Relaxed point defects in TeZr8Ba9O27 (Cm)

Each is one defect in a periodic cell, named by the atoms that it adds and removes. Nearby atoms may have rearranged, and its site needn't be the most stable one. Unless it was free, the lattice is the bulk crystal's, which may come from another functional.

Te in place of one O atom (Ba18O53Te3Zr16, charge +6), loosely relaxed in r2SCAN:
90
Lattice="-0.0285 0 8.4712 8.9294 -8.9343 -0.0223 8.9294 8.9343 -0.0223" pbc="T T T"
O 7.593 -7.555 0.005
O 7.48 -4.507 -0.019
Zr 2.974 -2.97 0.024
O 4.444 -1.481 0.018
O 7.418 -1.492 -0.01
Zr 5.952 0.044 0.022
O 7.426 1.506 -0.003
Zr 8.913 2.96 -0.002
O 10.435 4.473 -0.011
Zr 5.921 -5.918 0.05
O 4.484 -4.464 0.102
Te 0.015 -0.013 0.054
O 13.472 1.457 0.07
Ba 14.512 -0.534 1.849
Ba 9.256 -5.664 1.879
O 0.183 -0.098 1.947
Ba 11.814 2.968 2.049
O 11.861 -5.988 2.059
O 8.955 -2.962 2.1
Ba 11.859 -3.028 2.074
O 2.84 -2.85 2.129
Ba 5.966 -2.849 2.08
Ba 3.017 0.015 2.117
O 5.947 0.008 2.111
Ba 8.899 0.023 2.094
O 11.915 -0.013 2.087
O 8.957 2.957 2.097
O 5.945 5.86 2.064
Ba 8.892 5.896 2.09
O 6.027 -5.822 2.24
Ba 5.966 2.941 2.15
Te 16.005 1.619 3.155
O 14.275 1.346 4.07
O 10.322 -4.522 4.188
O 13.335 -4.486 4.22
Zr 8.902 -2.924 4.231
O 4.456 -1.528 4.24
O 13.397 -1.514 4.18
O 7.472 -1.426 4.206
Zr 11.837 -0.096 4.197
Zr 5.949 0.005 4.22
O 4.431 1.487 4.219
O 7.465 1.472 4.227
O 10.608 1.597 4.198
Zr 2.971 2.969 4.236
Zr 8.935 2.977 4.212
O 7.371 4.387 4.207
O 13.047 4.379 4.176
O 10.269 4.604 4.234
Zr 5.935 5.869 4.24
Zr 11.819 6.005 4.234
O 10.422 -1.456 4.253
O 1.404 1.36 4.296
O 7.569 7.346 4.284
O 7.25 -4.219 4.394
O 1.399 -1.375 4.376
Te 8.966 8.823 4.419
Zr 5.765 -5.472 4.56
O 11.828 -5.996 6.314
Ba 11.865 -3.002 6.322
O 8.939 -2.948 6.333
Ba 8.86 0.047 6.332
O 12.022 0.132 6.279
Ba 5.99 2.899 6.283
O 8.933 2.955 6.337
O 5.968 5.921 6.327
Ba 8.971 -5.863 6.388
O 2.951 -2.952 6.376
Ba 14.805 -0.097 6.426
Ba 3.038 0.005 6.384
O 5.928 0.006 6.353
O 17.767 0.045 6.358
Ba 11.715 3.009 6.428
O 14.817 2.961 6.43
Ba 8.894 5.851 6.381
Ba 5.925 -2.741 6.484
O 13.329 -1.591 8.312
O 1.349 -1.376 8.327
O 10.428 -4.462 8.403
Zr 8.894 -2.914 8.416
O 10.39 -1.461 8.412
Zr 11.824 0.015 8.386
O 1.353 1.372 8.391
O 10.411 1.497 8.427
Zr 3.013 2.961 8.413
O 4.472 4.381 8.405
O 7.455 4.486 8.429
Zr 5.898 5.798 8.389
O 7.534 7.553 8.416
O 4.384 1.451 8.456

Te in place of one O atom (Ba18O53Te3Zr16, charge -2), loosely relaxed in r2SCAN:
90
Lattice="-0.0285 0 8.4712 8.9294 -8.9343 -0.0223 8.9294 8.9343 -0.0223" pbc="T T T"
Zr 5.909 -5.901 -0.006
O 7.427 -4.401 -0.009
Zr 8.932 -2.935 -0.02
O 4.506 -1.459 0.031
O 7.465 -1.449 0.006
Zr 11.867 0.004 -0.024
O 10.326 1.391 0.007
O 4.475 1.498 -0.007
O 13.32 1.512 -0.015
O 10.512 4.279 -0.009
O 10.366 7.052 0.086
O 13.4 -4.444 0.179
O 16.211 1.631 0.342
O 11.776 -6.066 2.083
Ba 8.858 -5.809 2.106
O 5.686 -5.672 2.099
O 3.214 -3.171 2.104
Ba 5.947 -2.961 2.096
Ba 11.923 -2.975 2.087
O 8.954 -2.919 2.091
O 15.015 -2.823 2.082
Te 0.149 -0.12 2.131
Ba 3.253 -0.033 2.073
Ba 8.922 0.015 2.092
O 11.856 -0.041 2.086
O 6.044 0.076 2.094
Ba 14.758 0.059 2.087
O 8.844 2.885 2.088
Ba 5.956 3.025 2.103
Ba 11.9 2.989 2.081
Ba 9.054 5.72 2.078
O 16.191 1.642 3.804
O 13.394 -4.447 3.991
O 10.297 6.97 4.095
Zr 5.892 -5.9 4.21
Zr 11.885 -5.934 4.217
O 7.409 -4.395 4.203
O 10.419 -4.403 4.224
Zr 2.981 -2.974 4.219
Zr 8.916 -2.934 4.204
Zr 14.887 -2.95 4.218
O 10.388 -1.484 4.238
O 13.32 -1.505 4.219
O 4.468 -1.443 4.166
O 7.445 -1.448 4.18
Zr 5.982 0.024 4.22
Zr 11.852 0.004 4.196
O 10.299 1.374 4.172
O 4.454 1.499 4.209
O 13.297 1.517 4.183
Zr 8.934 2.951 4.214
O 10.516 4.246 4.176
O 7.45 4.479 4.226
O 7.396 1.514 4.276
O 13.389 4.455 4.437
O 10.405 -7.277 4.626
O 16.18 -1.41 4.628
Te 17.607 0.224 4.758
O 6.058 -6.072 6.339
Ba 8.9 -5.725 6.323
Ba 5.896 -2.977 6.335
Ba 11.891 -2.956 6.317
O 3.016 -2.935 6.339
O 8.87 -2.925 6.328
O 0.756 -0.69 6.342
Ba 3.124 0.047 6.338
O 5.969 -0.041 6.331
Ba 8.92 0.006 6.321
O 11.834 0.037 6.323
Ba 14.618 0.042 6.325
O 8.945 2.916 6.326
Ba 5.957 3.011 6.33
Ba 11.896 3.014 6.316
O 3.215 3.219 6.344
O 5.712 5.736 6.339
Ba 9.001 5.844 6.321
Te 8.681 -8.705 7.906
O 10.394 -7.289 8.037
O 16.18 -1.427 8.018
O 13.379 4.451 8.198
Zr 11.877 -5.929 8.421
O 10.402 -4.408 8.421
Zr 14.875 -2.95 8.412
O 10.373 -1.48 8.412
O 13.309 -1.504 8.419
Zr 5.974 0.021 8.439
O 7.393 1.505 8.379
Zr 8.917 2.952 8.431
O 7.423 4.466 8.439
Zr 2.971 -2.974 8.452

Te in place of one O atom (Ba18O53Te3Zr16, charge -4), loosely relaxed in r2SCAN:
90
Lattice="-0.0285 0 8.4712 8.9294 -8.9343 -0.0223 8.9294 8.9343 -0.0223" pbc="T T T"
Zr 5.905 -5.908 0.016
Zr 11.922 -5.897 -0.02
O 10.417 -4.395 -0.013
Zr 14.717 -3.093 -0.03
Zr 8.896 -2.941 -0.005
O 13.208 -1.58 -0.013
O 10.316 -1.4 0.027
Zr 11.836 0.009 0.002
O 7.49 1.437 0.047
O 7.215 7.197 0.01
O 13.323 4.427 0.248
O 10.457 -7.378 0.342
Ba 14.955 -0.089 1.889
Ba 8.827 5.937 1.903
O 12.2 -5.638 1.97
O 14.458 -3.356 1.959
O 0.309 -0.297 1.983
O 11.866 5.965 2.026
O 5.926 -5.931 2.123
Ba 8.903 -5.944 2.072
Ba 5.845 -2.981 2.105
Ba 11.809 -2.951 2.138
O 8.856 -2.933 2.095
Ba 3.052 0.046 2.058
O 5.95 -0.032 2.086
Ba 8.891 0.015 2.134
O 11.829 0.078 2.084
Ba 5.932 2.938 2.135
O 8.949 3.007 2.07
Ba 11.878 3.067 2.101
O 16.057 -1.782 3.419
O 10.592 -7.162 3.53
O 4.414 -4.391 3.964
Zr 14.779 -2.978 4.137
O 7.409 1.491 4.119
Te 9.837 7.945 4.105
Zr 11.854 -5.93 4.195
O 10.365 -4.383 4.192
Zr 8.874 -2.963 4.213
O 13.277 -1.451 4.164
O 7.444 -1.42 4.23
O 10.35 -1.448 4.167
Zr 5.932 0.006 4.207
Zr 11.871 0.046 4.198
O 10.265 1.424 4.248
O 4.503 1.533 4.222
O 13.128 1.678 4.242
Zr 8.89 2.995 4.195
Zr 14.713 3.097 4.234
O 7.348 4.394 4.237
O 13.293 -4.427 4.314
O 7.317 -4.339 4.258
O 4.477 -1.485 4.274
Te 16.544 1.091 4.343
O 10.434 4.372 4.262
Zr 11.869 5.941 4.304
O 10.764 6.946 5.695
Ba 11.835 -2.966 6.246
O 14.837 -2.842 6.231
O 11.682 -6.064 6.289
Ba 5.98 -2.944 6.341
O 8.944 -2.9 6.337
Ba 8.894 0.012 6.297
O 11.847 -0.04 6.335
Ba 3.107 0.121 6.332
O 6.032 0.088 6.327
O 8.799 2.938 6.321
Ba 5.89 2.982 6.25
O 14.644 3.182 6.346
O 3.511 -3.503 6.425
Ba 11.833 2.947 6.357
Ba 8.64 5.853 6.385
Ba 8.921 -5.867 6.465
Ba 14.716 -0.102 6.576
O 0.649 0.58 6.631
O 13.278 -4.525 7.942
O 10.282 4.545 8.316
O 7.332 -4.344 8.424
Zr 2.979 -2.996 8.389
O 4.53 -1.522 8.383
O 7.427 -1.443 8.423
O 1.7 -1.342 8.399
Te 0.24 0.05 8.425
Zr 5.942 0.005 8.442
O 4.477 1.528 8.429
O 10.378 1.538 8.399
O 13.341 1.457 8.408
Zr 8.854 2.971 8.43
O 7.252 4.314 8.408
O 7.386 -7.242 8.45

Te in place of one O atom (Ba18O53Te3Zr16, charge +1, atomic moments summing to 0.8 μB), loosely relaxed in r2SCAN:
90
Lattice="-0.0285 0 8.4712 8.9294 -8.9343 -0.0223 8.9294 8.9343 -0.0223" pbc="T T T"
O 10.414 -7.414 -0.013
Zr 11.933 -5.918 0.004
O 7.438 -4.44 0.02
O 10.463 -4.395 0.044
Zr 14.837 -3.017 0.003
Zr 8.912 -2.914 0.042
O 7.412 -1.493 0.015
O 13.305 -1.55 0.041
O 16.31 -1.511 -0.006
O 10.349 -1.428 -0.012
Zr 5.987 0.017 -0.008
Zr 11.834 0.009 0.037
O 4.49 1.53 -0.011
O 7.457 1.465 0.021
O 10.411 1.509 0.005
O 13.364 1.481 0.007
Zr 8.905 2.94 -0.016
Zr 11.887 5.968 0.002
O 10.385 7.475 0.111
O 8.796 -8.801 1.752
Ba 8.917 -5.92 2.027
Ba 14.834 -0.009 2.008
Ba 3.108 0.074 1.969
Ba 8.84 5.818 1.958
O 12.082 5.766 2.035
O 8.936 -2.954 2.123
Ba 11.883 -2.965 2.139
Ba 5.903 -2.924 2.068
O 5.925 0.004 2.108
O 11.862 -0.02 2.117
O 2.986 2.995 2.122
O 8.907 2.994 2.102
Ba 11.838 3.016 2.053
O 14.796 3.051 2.094
O 5.9 5.903 2.12
Ba 8.901 0.011 2.164
Ba 5.946 2.967 2.151
O 1.611 -1.62 3.268
Te 0.404 -0.407 4.066
O 1.774 1.161 4.119
O 7.718 7.121 4.108
O 10.27 -4.607 4.228
O 13.277 -4.392 4.229
O 7.265 -4.323 4.198
Zr 8.873 -2.983 4.23
O 7.443 -1.455 4.224
O 10.449 -1.544 4.238
O 13.503 -1.371 4.221
Zr 5.943 0.014 4.227
Zr 11.893 0.037 4.224
O 7.46 1.446 4.187
O 10.357 1.464 4.224
O 13.223 1.647 4.18
Zr 2.959 2.964 4.235
Zr 8.891 2.968 4.221
Zr 14.616 3.227 4.151
O 10.308 4.541 4.247
O 13.239 4.594 4.218
Zr 5.953 5.956 4.231
Zr 11.823 6.017 4.245
O 4.377 -1.41 4.263
O 4.567 1.607 4.266
O 7.286 4.327 4.269
Te 16.464 1.343 4.694
O 9.858 7.982 5.73
O 11.837 -5.946 6.334
Ba 11.864 -2.964 6.323
O 14.824 -2.953 6.331
Ba 8.908 -0.006 6.308
O 8.882 2.93 6.346
Ba 5.922 2.983 6.332
O 14.694 3.143 6.311
O 11.875 5.961 6.313
O 8.91 -2.963 6.361
Ba 5.889 -2.932 6.38
O 5.975 0.019 6.352
O 11.865 -0.011 6.355
Ba 3.144 0.095 6.421
Ba 11.83 3.013 6.361
Ba 8.805 5.769 6.411
Ba 9.038 -5.65 6.595
Ba 14.554 -0.153 6.596
Te 8.901 -8.929 8.342
O 7.348 -7.379 8.419
O 4.426 -1.456 8.434
Zr 14.809 3.017 8.395
O 4.427 4.455 8.434
O 10.347 4.473 8.421
O 13.334 4.489 8.38
O 7.358 4.428 8.45

Te in place of one O atom (Ba18O53Te3Zr16, charge +3, atomic moments summing to 0.8 μB), loosely relaxed in r2SCAN:
90
Lattice="-0.0285 0 8.4712 8.9294 -8.9343 -0.0223 8.9294 8.9343 -0.0223" pbc="T T T"
O 7.436 -4.493 -0.011
O 10.422 -4.476 -0.016
O 13.414 -4.445 0.046
Zr 8.916 -2.973 -0.016
O 4.441 -1.496 -0.004
O 7.429 -1.503 -0.001
O 13.407 -1.476 -0.004
Zr 5.961 -0.015 -0.01
O 4.46 1.493 -0.001
O 13.377 1.488 -0.012
Zr 3.006 3.006 -0.005
O 10.419 4.448 -0.006
O 7.453 4.476 0.01
O 4.468 -4.466 0.13
Ba 8.942 -5.851 2.097
Ba 5.953 -2.975 2.103
O 8.918 -2.997 2.095
Ba 11.883 -2.982 2.088
Te 17.467 -0.38 2.062
Ba 3.082 0.016 2.106
O 5.931 -0.005 2.102
Ba 8.898 -0.027 2.097
O 11.753 0.014 2.089
Ba 14.414 0.058 2.099
O 8.934 2.826 2.095
O 15.007 2.816 2.082
O 2.934 2.943 2.11
Ba 5.945 2.961 2.103
Ba 11.878 2.957 2.087
Ba 8.985 5.476 2.099
O 6.091 6.098 2.106
O 11.736 6.09 2.087
O 4.454 -4.461 4.083
O 4.47 4.486 4.145
O 7.421 -4.494 4.21
O 10.407 -4.477 4.199
Zr 8.901 -2.973 4.209
O 4.421 -1.493 4.218
O 7.412 -1.505 4.198
O 10.392 -1.512 4.225
O 13.39 -1.48 4.175
Zr 5.945 -0.016 4.216
Zr 11.818 -0.018 4.236
O 1.43 1.445 4.241
O 4.443 1.492 4.215
O 7.405 1.477 4.234
O 13.356 1.493 4.183
Zr 8.898 2.905 4.242
Zr 2.989 3.003 4.227
Zr 14.856 2.985 4.214
O 10.409 4.444 4.191
O 7.438 4.478 4.19
Zr 11.901 5.941 4.218
Zr 5.944 5.96 4.239
O 10.384 1.469 4.285
Te 8.964 -8.882 4.528
O 7.526 -7.471 4.578
O 1.44 -1.383 4.604
O 16.468 -1.368 4.73
O 9.322 -8.511 6.324
Ba 8.925 -5.766 6.331
Ba 5.939 -2.976 6.34
O 8.882 -2.976 6.331
Ba 11.881 -2.977 6.327
Ba 3.146 0.015 6.342
O 5.935 -0.029 6.338
Ba 8.858 -0.05 6.331
O 11.872 -0.043 6.325
Ba 14.695 0.03 6.318
O 2.99 3.012 6.345
Ba 5.933 2.974 6.341
O 8.867 2.966 6.331
Ba 11.873 2.962 6.327
O 14.721 3.078 6.317
Ba 8.941 5.788 6.329
O 11.985 5.817 6.323
O 5.826 5.85 6.34
O 7.531 7.555 7.918
O 7.523 -7.466 8.085
O 1.441 -1.379 8.097
Te 0.034 0.056 8.146
O 10.378 -1.511 8.429
Zr 11.805 -0.018 8.414
O 7.395 1.474 8.434
O 10.373 1.471 8.371
Zr 8.885 2.904 8.422
Zr 14.844 2.983 8.425
Zr 11.889 5.94 8.43
Zr 5.936 5.966 8.444
O 1.423 1.447 8.458

Te in place of one O atom (Ba18O53Te3Zr16, charge -1, atomic moments summing to 0.8 μB), loosely relaxed in r2SCAN:
90
Lattice="-0.0285 0 8.4712 8.9294 -8.9343 -0.0223 8.9294 8.9343 -0.0223" pbc="T T T"
Zr 5.907 -5.906 0.003
O 7.428 -4.406 -0.012
Zr 2.988 -2.989 0.002
Zr 8.931 -2.933 -0.015
O 4.56 -1.519 0.011
O 7.493 -1.429 0.018
Zr 11.868 0.001 -0.022
O 10.366 1.445 0.011
O 13.345 1.5 -0.023
O 10.441 4.386 -0.003
O 4.458 4.459 0.194
O 1.643 -1.62 0.354
O 7.315 -7.3 0.454
O 11.754 -6.095 2.084
Ba 8.893 -5.8 2.101
O 5.659 -5.665 2.092
O 3.273 -3.28 2.097
Ba 5.961 -2.971 2.104
Ba 11.914 -2.987 2.088
O 8.968 -2.944 2.091
O 14.998 -2.843 2.082
Te 0.187 -0.192 2.127
Ba 3.273 -0.096 2.098
Ba 8.918 0.011 2.094
O 11.87 -0.043 2.085
Ba 14.73 0.03 2.084
O 6.035 0.086 2.098
O 8.841 2.893 2.092
Ba 5.929 2.998 2.105
Ba 11.895 2.967 2.09
Ba 9.017 5.657 2.09
O 7.291 -7.288 3.701
O 10.554 7.291 3.786
O 4.449 4.459 4.015
Zr 11.879 -5.954 4.222
Zr 5.9 -5.914 4.208
O 7.416 -4.406 4.202
O 10.425 -4.405 4.227
Zr 2.976 -2.989 4.214
Zr 14.866 -2.965 4.218
Zr 8.917 -2.931 4.203
O 4.539 -1.515 4.191
O 10.382 -1.464 4.232
O 13.314 -1.514 4.222
O 7.475 -1.431 4.17
Zr 5.978 0.007 4.232
Zr 11.854 0.001 4.198
O 10.35 1.443 4.166
O 4.439 1.476 4.234
O 13.329 1.5 4.187
Zr 8.912 2.943 4.226
O 10.433 4.38 4.176
O 7.44 4.476 4.225
O 7.402 1.516 4.285
O 4.464 -4.481 4.488
O 10.341 -7.282 4.612
O 16.188 -1.439 4.595
Te 8.652 -8.656 4.777
O 6.109 -6.13 6.332
Ba 8.908 -5.683 6.329
Ba 5.901 -2.971 6.338
Ba 11.886 -2.977 6.324
O 2.882 -2.9 6.335
O 8.873 -2.918 6.327
O 0.706 -0.712 6.323
Ba 3.094 0.009 6.345
O 5.979 -0.046 6.334
Ba 8.915 -0.002 6.33
O 11.833 0.04 6.321
Ba 14.609 -0.004 6.326
O 8.956 2.935 6.328
Ba 5.919 2.992 6.338
Ba 11.881 3.01 6.318
O 3.174 3.186 6.344
O 5.713 5.726 6.338
Ba 8.897 5.833 6.338
Te 8.648 -8.644 7.901
O 10.326 -7.29 8.043
O 16.182 -1.454 8.041
O 4.451 -4.48 8.159
Zr 11.869 -5.949 8.428
O 10.408 -4.408 8.421
Zr 14.855 -2.965 8.422
O 10.371 -1.466 8.414
O 13.303 -1.512 8.414
Zr 5.966 0.004 8.442
O 4.423 1.473 8.443
O 7.39 1.514 8.375
Zr 8.897 2.94 8.434
O 7.421 4.47 8.439

Te in place of one O atom (Ba18O53Te3Zr16, charge -3, atomic moments summing to 0.7 μB), loosely relaxed in r2SCAN:
90
Lattice="-0.0285 0 8.4712 8.9294 -8.9343 -0.0223 8.9294 8.9343 -0.0223" pbc="T T T"
Zr 5.9 -5.904 0.016
O 10.407 -4.412 -0.02
Zr 8.897 -2.937 -0.011
O 13.234 -1.559 -0.026
O 10.327 -1.413 0.027
Zr 11.834 0.009 -0.007
O 7.486 1.44 0.031
O 7.249 7.209 -0.012
O 1.542 1.528 0.285
O 13.322 4.451 0.305
O 14.477 -3.341 1.947
Ba 14.885 -0.094 1.879
Ba 8.802 5.918 1.942
Ba 8.925 -5.893 2.028
O 12.194 -5.645 1.958
O 0.376 -0.348 2.015
O 5.932 -5.943 2.141
Ba 5.873 -2.965 2.111
Ba 11.819 -2.953 2.127
O 8.854 -2.943 2.094
O 5.96 -0.025 2.092
Ba 8.891 0.017 2.131
Ba 3.074 0.068 2.057
O 11.845 0.077 2.082
Ba 5.933 2.947 2.134
O 8.942 2.988 2.077
Ba 11.864 3.039 2.11
O 11.826 6.018 2.109
O 16.029 -1.74 3.426
O 10.576 -7.137 3.509
O 4.42 -4.407 4.03
Zr 14.781 -2.979 4.138
Te 9.774 8.056 4.09
Zr 11.855 -5.926 4.189
O 10.384 -4.364 4.192
Zr 8.878 -2.964 4.215
O 13.254 -1.478 4.166
O 7.422 -1.443 4.231
O 10.329 -1.427 4.166
Zr 5.93 0.008 4.214
Zr 11.871 0.036 4.199
O 4.493 1.525 4.221
O 7.42 1.486 4.152
O 10.306 1.46 4.244
O 13.198 1.631 4.249
Zr 8.894 2.999 4.201
Zr 14.723 3.098 4.227
O 7.364 4.41 4.221
O 10.421 4.41 4.247
O 7.336 -4.37 4.262
O 13.312 -4.445 4.304
O 4.46 -1.48 4.275
Te 16.612 1.065 4.286
Zr 11.875 5.951 4.295
O 10.744 6.986 5.634
Ba 11.837 -2.959 6.241
O 14.854 -2.838 6.226
O 11.666 -6.081 6.28
Ba 5.98 -2.938 6.346
O 8.939 -2.91 6.336
Ba 8.892 0.016 6.295
O 11.846 -0.038 6.332
O 6.011 0.069 6.332
Ba 11.83 2.94 6.349
Ba 5.9 2.98 6.252
O 8.823 2.956 6.324
O 14.665 3.161 6.342
Ba 3.098 0.118 6.359
Ba 8.67 5.847 6.396
Ba 8.923 -5.878 6.484
O 3.478 -3.479 6.452
Ba 14.718 -0.087 6.563
O 0.523 0.419 6.588
O 13.282 -4.511 7.936
O 7.364 -7.231 8.447
Zr 11.908 -5.89 8.437
O 7.326 -4.342 8.423
Zr 14.706 -3.082 8.425
Zr 2.98 -3.003 8.405
O 4.506 -1.51 8.416
O 1.648 -1.386 8.37
O 7.424 -1.446 8.426
Te 0.227 0.025 8.448
Zr 5.946 0.009 8.446
O 4.482 1.533 8.43
O 10.373 1.527 8.402
O 13.326 1.478 8.402
Zr 8.858 2.967 8.437
O 7.266 4.323 8.414
O 10.301 4.53 8.366

Te in place of one Ba atom (Ba17O54Te3Zr16, charge +4), loosely relaxed in r2SCAN:
90
Lattice="-0.0285 0 8.4712 8.9294 -8.9343 -0.0223 8.9294 8.9343 -0.0223" pbc="T T T"
O 16.376 -1.436 0.064
Te 17.673 0 0.09
O 16.379 1.437 0.063
O 4.287 -1.278 0.231
O 4.283 1.272 0.225
O 1.794 -1.303 0.42
O 1.792 1.303 0.424
Te 3.079 0 1.235
Ba 8.906 -5.881 2.119
O 11.973 -5.753 2.102
Ba 5.953 -2.962 2.117
O 8.913 -3.003 2.088
O 14.833 -3.008 2.075
Ba 11.862 -2.93 2.097
O 6.061 0.003 2.096
Ba 8.943 0.001 2.118
O 11.883 -0.001 2.083
Ba 14.728 -0.002 2.102
O 17.65 -0.002 2.074
Ba 11.862 2.93 2.097
Ba 5.954 2.963 2.116
O 8.913 3.002 2.088
O 14.833 3.006 2.075
O 11.97 5.751 2.103
Ba 8.904 5.879 2.12
O 10.246 -7.533 4.067
Zr 2.977 -2.976 4.15
O 16.433 -1.38 4.084
Zr 5.898 0 4.145
Te 17.826 0.001 4.114
O 16.435 1.383 4.083
Zr 2.977 2.975 4.148
O 10.244 7.532 4.068
O 7.42 -4.502 4.218
Zr 8.906 -2.974 4.203
Zr 14.822 -2.998 4.182
O 7.419 -1.495 4.244
O 10.407 -1.505 4.199
O 13.39 -1.478 4.199
Zr 11.872 -0.001 4.2
O 7.418 1.496 4.244
O 10.407 1.504 4.199
O 13.391 1.477 4.199
Zr 8.906 2.973 4.205
Zr 14.822 2.997 4.183
O 7.422 4.504 4.219
O 10.378 -4.516 4.25
O 13.363 -4.456 4.301
O 4.465 -1.534 4.262
O 4.465 1.535 4.266
O 10.379 4.514 4.25
O 13.363 4.456 4.301
O -0.013 0 6.053
Ba 2.953 0 6.103
Ba 8.876 -5.916 6.249
Ba 5.968 -2.972 6.248
Ba 5.968 2.973 6.249
Ba 8.875 5.915 6.248
O 8.898 -2.99 6.327
Ba 11.847 -2.941 6.281
O 14.937 -2.88 6.302
Ba 8.923 0.001 6.269
O 11.861 -0.001 6.312
Ba 14.789 0 6.277
Ba 11.848 2.94 6.281
O 14.939 2.881 6.301
O 8.899 2.989 6.328
O 2.864 -2.822 6.378
O 5.852 0 6.373
O 2.865 2.821 6.378
Zr 11.873 -5.852 8.415
O 10.343 -4.554 8.421
O 7.432 -4.527 8.44
O 4.5 -4.387 8.354
Zr 8.883 -2.996 8.428
Zr 14.817 -3.012 8.417
O 7.325 -1.566 8.431
O 10.359 -1.506 8.443
O 13.346 -1.512 8.424
Zr 6.058 0 8.416
Zr 11.847 0 8.426
O 10.359 1.505 8.444
O 13.349 1.508 8.423
O 7.328 1.564 8.429
Zr 8.883 2.996 8.429
Zr 14.819 3.01 8.417
O 4.502 4.381 8.356
O 7.433 4.527 8.439
O 10.345 4.552 8.419
Zr 11.875 5.851 8.416

Te in place of one Ba atom (Ba17O54Te3Zr16, charge +2), loosely relaxed in r2SCAN:
90
Lattice="-0.0285 0 8.4712 8.9294 -8.9343 -0.0223 8.9294 8.9343 -0.0223" pbc="T T T"
O 7.468 -4.532 -0.004
O 13.353 -1.517 -0.033
Zr 11.907 5.855 -0.022
O 4.266 -1.24 0.212
O 1.862 1.278 0.301
O 4.347 1.309 0.299
O 1.778 -1.335 0.466
Te 3.056 0.007 1.217
O 17.37 0.196 1.737
Ba 8.914 -5.942 2.146
O 11.924 -5.771 2.105
Ba 5.951 -2.993 2.141
O 8.913 -2.978 2.086
O 14.872 -2.971 2.063
Ba 11.873 -2.946 2.127
O 6.098 -0.041 2.107
Ba 8.945 0 2.131
O 11.855 -0.005 2.076
Ba 14.729 -0.005 2.109
Ba 11.888 2.94 2.128
O 14.894 2.924 2.051
Ba 5.953 2.98 2.139
O 8.919 3.011 2.089
O 11.978 5.744 2.109
Ba 8.913 5.952 2.146
Te 17.818 -0.004 4.129
O 7.441 -4.498 4.194
O 10.426 -4.425 4.249
Zr 2.979 -2.977 4.168
Zr 8.91 -2.976 4.205
Zr 14.842 -2.984 4.185
O 10.38 -1.479 4.212
O 13.349 -1.492 4.184
O 16.312 -1.475 4.198
Zr 5.91 -0.005 4.152
Zr 11.858 -0.003 4.194
O 7.427 1.485 4.246
O 10.382 1.477 4.203
O 13.359 1.476 4.186
Zr 2.969 2.967 4.168
Zr 8.911 2.973 4.206
Zr 14.847 2.973 4.186
O 13.396 4.435 4.242
O 7.437 4.491 4.22
O 10.366 -7.31 4.325
O 13.391 -4.453 4.251
O 4.504 -1.547 4.279
O 7.431 -1.49 4.275
O 4.497 1.536 4.26
O 16.325 1.464 4.257
O 10.428 4.419 4.254
O 10.375 7.289 4.284
O 8.925 8.881 6.034
Ba 2.943 -0.006 6.099
Ba 8.887 -5.929 6.224
Ba 5.945 -3.004 6.243
Ba 14.777 -0.006 6.222
Ba 5.951 2.995 6.243
Ba 8.892 5.931 6.226
O 8.894 -3.008 6.336
Ba 11.869 -2.966 6.257
O 14.839 -2.966 6.313
Ba 8.914 0.002 6.263
O 11.86 0 6.311
O 8.896 2.988 6.337
Ba 11.88 2.966 6.259
O 14.809 3.015 6.3
O 2.976 -2.907 6.423
O 5.848 0.014 6.388
O 3 2.918 6.415
O 16.287 1.461 8.132
O 16.298 -1.454 8.338
Zr 11.897 -5.848 8.436
O 10.35 -4.552 8.432
O 4.512 -4.377 8.444
Zr 8.882 -3.007 8.434
Zr 14.82 -3.007 8.416
O 7.314 -1.579 8.421
O 10.343 -1.498 8.431
Zr 6.059 0.006 8.429
Zr 11.844 -0.001 8.424
Te 17.578 0.018 8.375
O 10.353 1.503 8.443
O 13.326 1.512 8.432
O 7.347 1.553 8.443
Zr 8.887 3.005 8.437
Zr 14.819 3.004 8.405
O 4.516 4.385 8.445
O 7.435 4.522 8.448
O 10.347 4.55 8.431
